Relaxed structures: MgY2Te4

In MgY2Te4, one Mg atom in 4 was replaced by Cu, Ag or Bi. All runs used one cell of 28 atoms, in which the atoms and the lattice relaxed.

Cu substituting for Mg in MgY2Te4 (I41/amd), 1 in 4, relaxed in PBEsol (our DFT code):
{"group": "P-4m2", "cell": {"a": 8.665, "c": 12.402}, "sites": [["Cu", "1a", 0, 0, 0], ["Mg", "1c", 0.5, 0.5, 0.5], ["Mg", "2g", 0, 0.5, 0.249], ["Te", "4j", 0, 0.2439, 0.8778], ["Te", "4j", 0, 0.2461, 0.3843], ["Te", "4k", 0.2429, 0.5, 0.6329], ["Te", "4k", 0.2608, 0.5, 0.1212], ["Y", "4j", 0, 0.2476, 0.6312], ["Y", "4k", 0.2424, 0.5, 0.8774]]}

Cu substituting for Mg in MgY2Te4 (I41/amd), 1 in 4, relaxed in r2SCAN (VASP):
{"group": "P-4m2", "cell": {"a": 8.777, "c": 12.523}, "sites": [["Cu", "1a", 0, 0, 0], ["Mg", "1c", 0.5, 0.5, 0.5], ["Mg", "2g", 0, 0.5, 0.2492], ["Te", "4j", 0, 0.2454, 0.3824], ["Te", "4j", 0, 0.246, 0.8768], ["Te", "4k", 0.2431, 0.5, 0.6316], ["Te", "4k", 0.2594, 0.5, 0.1213], ["Y", "4j", 0, 0.2482, 0.6299], ["Y", "4k", 0.2439, 0.5, 0.8769]]}

Ag substituting for Mg in MgY2Te4 (I41/amd), 1 in 4, relaxed in PBEsol (our DFT code):
{"group": "P-4m2", "cell": {"a": 8.713, "c": 12.478}, "sites": [["Ag", "1a", 0, 0, 0], ["Mg", "1c", 0.5, 0.5, 0.5], ["Mg", "2g", 0, 0.5, 0.2484], ["Te", "4j", 0, 0.2441, 0.3819], ["Te", "4j", 0, 0.2543, 0.87], ["Te", "4k", 0.2432, 0.5, 0.631], ["Te", "4k", 0.2588, 0.5, 0.119], ["Y", "4j", 0, 0.2497, 0.6271], ["Y", "4k", 0.2459, 0.5, 0.8747]]}

Ag substituting for Mg in MgY2Te4 (I41/amd), 1 in 4, relaxed in r2SCAN (VASP):
{"group": "P-4m2", "cell": {"a": 8.825, "c": 12.601}, "sites": [["Ag", "1a", 0, 0, 0], ["Mg", "1c", 0.5, 0.5, 0.5], ["Mg", "2g", 0, 0.5, 0.2487], ["Te", "4j", 0, 0.2437, 0.3805], ["Te", "4j", 0, 0.2565, 0.8692], ["Te", "4k", 0.2437, 0.5, 0.6297], ["Te", "4k", 0.2578, 0.5, 0.1195], ["Y", "4j", 0, 0.2501, 0.6262], ["Y", "4k", 0.247, 0.5, 0.8743]]}

Bi substituting for Mg in MgY2Te4 (I41/amd), 1 in 4, relaxed in PBEsol (our DFT code):
{"group": "P-4m2", "cell": {"a": 8.868, "c": 12.39}, "sites": [["Bi", "1a", 0, 0, 0], ["Mg", "1c", 0.5, 0.5, 0.5], ["Mg", "2g", 0, 0.5, 0.2518], ["Te", "4j", 0, 0.2354, 0.3743], ["Te", "4j", 0, 0.2777, 0.8646], ["Te", "4k", 0.2398, 0.5, 0.6255], ["Te", "4k", 0.2557, 0.5, 0.1184], ["Y", "4j", 0, 0.2529, 0.6192], ["Y", "4k", 0.2602, 0.5, 0.8703]]}

Bi substituting for Mg in MgY2Te4 (I41/amd), 1 in 4, relaxed in r2SCAN (VASP):
{"group": "P-4m2", "cell": {"a": 8.962, "c": 12.546}, "sites": [["Bi", "1a", 0, 0, 0], ["Mg", "1c", 0.5, 0.5, 0.5], ["Mg", "2g", 0, 0.5, 0.2511], ["Te", "4j", 0, 0.2371, 0.3749], ["Te", "4j", 0, 0.2773, 0.8643], ["Te", "4k", 0.2413, 0.5, 0.6255], ["Te", "4k", 0.2555, 0.5, 0.1191], ["Y", "4j", 0, 0.2531, 0.6196], ["Y", "4k", 0.2592, 0.5, 0.8705]]}
